Relaxed surfaces of BiGaO3 (Pcca)

Miller indices refer to the conventional cell with roughly a = 5.4 Å, b = 5.1 Å, c = 9.9 Å. A slab's termination, or an adsorbate's site, needn't be the most stable one. Unless it was free, the lattice is the bulk crystal's, which may come from another functional.

A (311) slab (28 Bi, 28 Ga and 84 O atoms), relaxed in r2SCAN:
140
Lattice="11.2161 0 0 4.1502 14.7427 0 0 0 25.9922" pbc="T T F"
O 3.265 8.367 7.339
Bi 7.487 6.464 7.418
O 7.33 4.264 7.624
O 7.614 8.958 7.723
O 9.901 2.512 7.753
O 4.78 2.573 7.828
O 5.154 5.848 7.915
O 9.521 5.778 7.905
Bi 8.092 0.095 8.066
Bi 12.575 8.422 8.107
O 10.284 10.734 8.145
O 3.514 11.649 8.109
Ga 9.006 3.958 8.311
O 10.115 14.528 8.305
Bi 11.852 2.352 8.427
Ga 4.106 7.193 8.444
Ga 4.482 13.092 8.438
O 11.961 4.417 8.743
Ga 9.049 9.544 8.712
O 14.88 14.655 8.655
Ga 4.737 1.053 8.801
Bi 6.017 10.151 8.763
O 6.168 12.739 8.887
O 12.154 12.85 9.02
Bi 5.572 4.026 9.062
O 2.414 6.845 9.383
Ga 13.461 11.583 9.439
O 3.113 0.595 9.508
Bi 10.037 12.41 9.505
O 7.738 6.718 9.562
O 5.243 8.165 9.613
O 13.097 9.772 9.606
O 8.099 1.137 9.836
Ga 1.955 5.058 9.95
O 10.089 8.532 9.885
O 7.803 10.423 9.871
O 3.461 4.057 10.145
Bi 9.882 6.198 10.095
O 8.966 4.204 10.186
Ga 6.662 13.811 10.338
O 5.366 1.803 10.515
O 11.339 2.086 10.554
Ga 6.483 7.28 10.777
Bi 10.3 0.15 10.925
O 14.166 12.23 11.029
Ga 6.839 0.91 11.195
O 5.46 10.903 11.212
O 10.92 11.12 11.188
Bi 3.077 8.574 11.345
Ga 10.826 9.307 11.406
O 10.636 13.89 11.438
Bi 3.425 2.258 11.522
O 12.137 4.882 11.502
O 7.854 13 11.462
O 5.229 14.239 11.453
O 5.787 5.842 11.646
O 12.291 8.293 11.865
Ga 11.36 3.261 11.997
O 6.961 8.495 12.039
Bi 7.397 10.66 12.034
Bi 7.838 4.272 12.154
O 8.814 6.236 12.231
Ga 4.142 11.573 12.339
O 3.11 6.571 12.36
O 7.508 1.672 12.736
Bi 11.85 12.573 12.653
O 4.484 3.545 12.906
O 9.773 3.549 12.863
Ga 4.47 5.392 12.897
O 9.774 8.953 12.94
O 4.376 0.702 13.086
O 10.304 0.698 13.13
O 3.237 10.036 13.052
Ga 8.541 13.597 13.095
O 1.352 2.575 13.256
Bi 12.377 6.417 13.34
O 9.901 12.418 13.632
Ga 8.869 7.416 13.653
O 4.197 12.753 13.761
Bi 5.173 14.717 13.838
Ga 8.717 0.985 13.995
Bi 5.614 8.33 13.958
O 6.05 10.494 13.954
O 11.936 10.696 14.127
O 7.224 13.148 14.346
Bi 5.436 1.989 14.47
O 7.782 4.75 14.539
O 5.157 5.99 14.53
O 12.09 14.108 14.491
O 2.375 5.1 14.554
Ga 13.401 9.683 14.587
Bi 9.934 10.416 14.647
Ga 2.022 3.337 14.797
O 13.307 7.87 14.804
O 7.551 8.086 14.78
O 10.061 6.76 14.963
Bi 9.777 4.097 15.068
Ga 6.528 11.71 15.215
O 8.738 2.161 15.438
O 3.495 2.444 15.477
Ga 6.349 5.178 15.654
O 11.111 0.043 15.807
O 5.4 0.189 15.847
Bi 14.345 12.792 15.897
Ga 11.056 13.932 16.043
O 5.208 8.566 16.121
O 14.138 10.458 16.107
O 11.978 3.11 16.156
O 11.13 9.218 16.386
O 7.768 10.824 16.379
O 5.273 12.272 16.43
O 5.748 3.652 16.484
Bi 2.974 6.579 16.487
Ga 10.766 7.406 16.553
O 10.597 12.144 16.609
Bi 3.289 0.22 16.93
O 12.073 6.139 16.972
O 6.843 6.251 17.105
Ga 4.124 3.194 17.191
Bi 6.994 8.838 17.229
O 12.266 14.573 17.249
O 9.347 4.335 17.337
Ga 3.962 9.446 17.28
Ga 8.905 11.796 17.549
Bi 8.225 1.895 17.565
Ga 8.529 5.897 17.554
Ga 11.071 0.289 17.681
O 2.896 4.461 17.687
O 2.727 8.256 17.847
Bi 11.985 4.151 17.927
O 9.497 7.34 17.883
Bi 11.652 10.568 17.885
O 7.857 13.141 18.077
O 14.706 13.211 18.087
O 4.08 1.674 18.164
O 10.175 1.735 18.239
O 5.397 10.031 18.269
O 5.681 14.726 18.369
Bi 5.524 12.526 18.575
O 9.746 10.623 18.653

A (100) slab (16 Bi, 16 Ga and 48 O atoms), relaxed in r2SCAN:
80
Lattice="9.9691 0 0 0 10.2796 0 0 0 25.326" pbc="T T F"
Bi 0.71 0.038 7.494
O 4.473 1.607 7.509
O 9.457 8.673 7.509
Bi 5.695 10.241 7.494
O 9.288 3.435 7.706
O 4.303 6.845 7.706
O 7.318 1.093 7.923
O 2.333 9.187 7.923
Bi 0.791 4.63 8.405
Bi 5.775 5.65 8.405
Ga 8.435 2.216 8.775
Ga 3.45 8.064 8.775
Ga 4.229 2.383 9.103
Ga 9.214 7.897 9.103
O 4.441 4.211 9.187
O 9.425 6.068 9.187
O 9.793 0.977 9.285
O 4.809 9.303 9.285
O 2.648 1.853 9.855
O 7.633 8.426 9.855
O 7.759 3.078 10.264
O 2.774 7.201 10.264
O 0.636 3.897 10.391
O 5.62 6.383 10.391
O 5.306 1.564 10.458
O 0.321 8.715 10.458
Bi 8.971 0.029 11.142
Bi 3.986 10.25 11.142
Ga 1.583 2.504 11.178
Ga 6.567 7.776 11.178
Bi 8.868 5.059 11.316
Bi 3.883 5.221 11.316
Ga 6.443 2.608 11.472
Ga 1.458 7.671 11.472
O 0.672 1.15 12.057
O 5.657 9.13 12.057
O 5.591 4.093 12.158
O 0.606 6.187 12.158
O 2.63 3.363 12.469
O 7.615 6.917 12.469
O 7.339 1.777 12.857
O 2.354 8.503 12.857
O 4.378 1.047 13.168
O 9.363 9.232 13.168
O 9.297 3.99 13.269
O 4.312 6.289 13.269
Ga 3.526 2.531 13.854
Ga 8.511 7.748 13.854
Bi 1.101 0.081 14.01
Bi 6.086 10.199 14.01
Ga 8.386 2.636 14.148
Ga 3.402 7.644 14.148
Bi 0.998 5.111 14.184
Bi 5.983 5.169 14.184
O 9.333 1.243 14.935
O 4.663 3.575 14.868
O 9.648 6.704 14.868
O 4.349 9.036 14.935
O 2.21 2.061 15.062
O 7.195 8.218 15.062
O 7.321 3.286 15.471
O 2.336 6.993 15.471
O 0.176 4.163 16.041
O 5.161 6.116 16.041
O 5.529 0.928 16.139
O 0.544 9.351 16.139
Ga 5.74 2.757 16.223
Ga 0.756 7.523 16.223
Ga 1.534 2.924 16.551
Ga 6.519 7.356 16.551
Bi 9.178 0.51 16.921
Bi 4.194 9.77 16.921
O 2.651 4.047 17.403
O 7.636 6.233 17.403
O 0.682 1.705 17.62
O 5.666 8.574 17.62
O 5.496 3.533 17.817
Bi 9.259 5.102 17.832
Bi 4.274 5.178 17.832
O 0.512 6.747 17.817

A (112) slab (16 Bi, 16 Ga and 48 O atoms), relaxed in r2SCAN with the first 36 atoms held:
80
Lattice="7.479 0 0 -0.4145 12.4558 0 0 0 26.8163" pbc="T T F"
O 6.632 3.326 11.09
O 1.918 10.821 11.131
O 0.279 0.552 11.503
Ga 6.285 1.66 11.808
Bi 0.572 4.799 11.828
Ga 2.338 7.887 11.808
O 6.291 10.301 11.825
Bi 4.104 11.027 11.828
Bi 2.546 1.916 12
Ga 4.312 5.056 12.02
Bi 6.078 8.144 12
O 3.891 8.87 12.003
Ga 0.365 11.284 12.02
O 2.839 6.164 12.325
O 3.965 3.389 12.738
O 0.786 8.35 12.697
O 5.784 5.66 12.997
O 1.126 3.038 13.207
O 5.938 1.439 13.61
O 0.865 11.272 13.819
O 3.1 1.088 14.078
O 5.864 8.582 14.12
O 3.811 10.769 14.491
Bi 4.519 2.561 14.816
Ga 6.285 5.649 14.797
O 2.759 8.062 14.814
Bi 0.572 8.789 14.816
Ga 2.338 11.877 14.797
Ga 0.779 2.817 15.008
Bi 2.546 5.905 14.989
O 0.359 6.632 14.991
Ga 4.312 9.045 15.008
Bi 6.078 12.133 14.989
O 6.786 3.925 15.314
O 0.432 1.151 15.727
O 4.732 6.112 15.685
O 1.314 7.513 7.514
O 3.13 5.185 7.987
O 0.932 3.031 8.121
O 6.068 1.126 8.22
Bi 3.229 7.172 8.238
O 2.957 0.127 8.64
O 0.04 11.122 8.845
Bi 0.517 1.138 8.938
Ga 2.395 3.789 8.887
Bi 2.148 10.571 8.958
Ga 4.487 1.045 9.101
O 3.979 2.815 9.096
Bi 5.814 4.204 9.111
Ga 0.379 7.282 9.06
O 6.447 8.389 9.455
Ga 6.158 10.159 9.457
O 4.451 10.665 9.68
O 0.067 5.635 9.759
O 1.999 7.813 9.995
O 4.722 5.494 10.307
O 2.02 3.722 10.729
O 4.864 0.867 10.935
O 2.201 3.61 15.882
O 5.045 0.755 16.087
O 1.928 11.438 16.509
O 4.651 9.12 16.821
O 2.199 6.267 17.137
O 6.583 11.298 17.057
Ga 0.492 6.773 17.359
O 0.203 8.544 17.361
Bi 1.251 0.273 17.705
O 3.085 1.662 17.72
Ga 2.578 3.432 17.715
Ga 6.271 9.651 17.756
Ga 4.669 0.688 17.929
Bi 6.547 3.339 17.879
Bi 4.502 6.361 17.858
O 6.61 5.811 17.971
O 4.107 4.35 18.177
O 0.997 3.351 18.597
Bi 3.421 9.761 18.578
O 6.133 1.446 18.696
O 3.52 11.748 18.83
O 5.336 9.42 19.303

A (212) slab (20 Bi, 20 Ga and 60 O atoms), relaxed in r2SCAN with the first 40 atoms held:
100
Lattice="11.3535 0 0 2.5999 11.3326 0 0 0 26.0509" pbc="T T F"
O 8.48 5.293 11.008
O 7.686 2.172 11.166
O 6.088 10.145 11.16
O 11.765 10.145 11.16
Bi 11.036 0.724 11.465
Ga 8.876 3.551 11.479
Bi 6.659 6.39 11.465
Ga 4.499 9.217 11.479
O 1.891 7.657 11.557
O 12.45 4.889 11.879
O 1.503 1.782 12.008
O 3.309 10.346 12.33
Bi 7.294 0.28 12.422
Ga 5.078 3.12 12.408
Bi 2.918 5.946 12.422
Ga 12.054 8.786 12.408
O 6.268 4.498 12.721
O 4.788 7.858 12.728
O 10.465 7.858 12.728
O 5.474 1.377 12.879
O 8.48 9.955 13.172
O 3.488 3.475 13.323
O 9.165 3.475 13.323
O 7.686 6.834 13.33
Ga 1.899 2.547 13.643
Bi 11.036 5.386 13.629
Ga 8.876 8.213 13.643
Bi 6.659 11.053 13.629
O 10.644 0.987 13.721
O 12.45 9.551 14.043
O 1.503 6.444 14.172
O 12.062 3.675 14.494
Ga 9.454 2.116 14.572
Bi 7.294 4.942 14.586
Ga 5.078 7.782 14.572
Bi 2.918 10.609 14.586
O 2.188 1.187 14.891
O 7.865 1.187 14.891
O 6.268 9.16 14.884
O 5.474 6.04 15.043
O 4.258 9.907 7.163
Bi 5.734 8.739 7.983
O 3.978 3.133 8.154
O 8.822 6.414 8.253
Bi 10.397 2.2 8.436
O 8.371 3.285 8.545
Ga 3.122 10.142 8.549
O 6.903 10.296 8.517
O 12.85 9.331 8.585
O 9.927 9.265 8.802
O 8.811 0.675 8.892
Ga 7.981 5.014 8.932
O 1.323 3.066 9.114
O 0.36 0.497 9.235
Bi 6.895 1.678 9.224
O 6.186 5.219 9.222
Ga 4.588 4.368 9.34
O 11.825 5.868 9.257
Bi 2.154 7.122 9.278
Ga 11.387 10.17 9.342
Bi 2.989 1.827 9.489
O 4.142 8.851 9.666
Bi 9.816 7.422 9.796
Ga 11.999 4.321 10.226
O 3.45 5.583 10.191
Ga 7.632 9.933 10.192
O 10.405 3.23 10.407
O 7.868 8.101 10.486
O 8.893 11.261 10.508
O 4.643 2.964 10.625
O 9.31 8.369 15.426
O 5.061 0.072 15.542
O 6.085 3.232 15.565
O 3.548 8.102 15.644
Ga 1.955 7.012 15.825
Ga 6.321 1.399 15.859
O 10.503 5.75 15.86
Bi 4.137 3.911 16.255
O 9.811 2.482 16.385
Bi 10.964 9.506 16.562
Ga 2.567 1.162 16.709
Ga 9.365 6.965 16.711
Bi 11.8 4.21 16.773
O 2.128 5.464 16.794
O 7.767 6.113 16.829
Bi 7.058 9.655 16.827
O 13.593 10.835 16.815
O 12.63 8.267 16.937
Ga 5.972 6.319 17.119
O 4.027 2.067 17.249
O 5.142 10.657 17.159
O 7.05 1.037 17.534
Ga 10.832 1.191 17.502
O 1.104 2.001 17.466
O 5.583 8.047 17.506
Bi 3.556 9.132 17.615
O 5.132 4.918 17.798
O 9.976 8.199 17.897
Bi 8.22 2.593 18.068
O 9.695 1.426 18.888
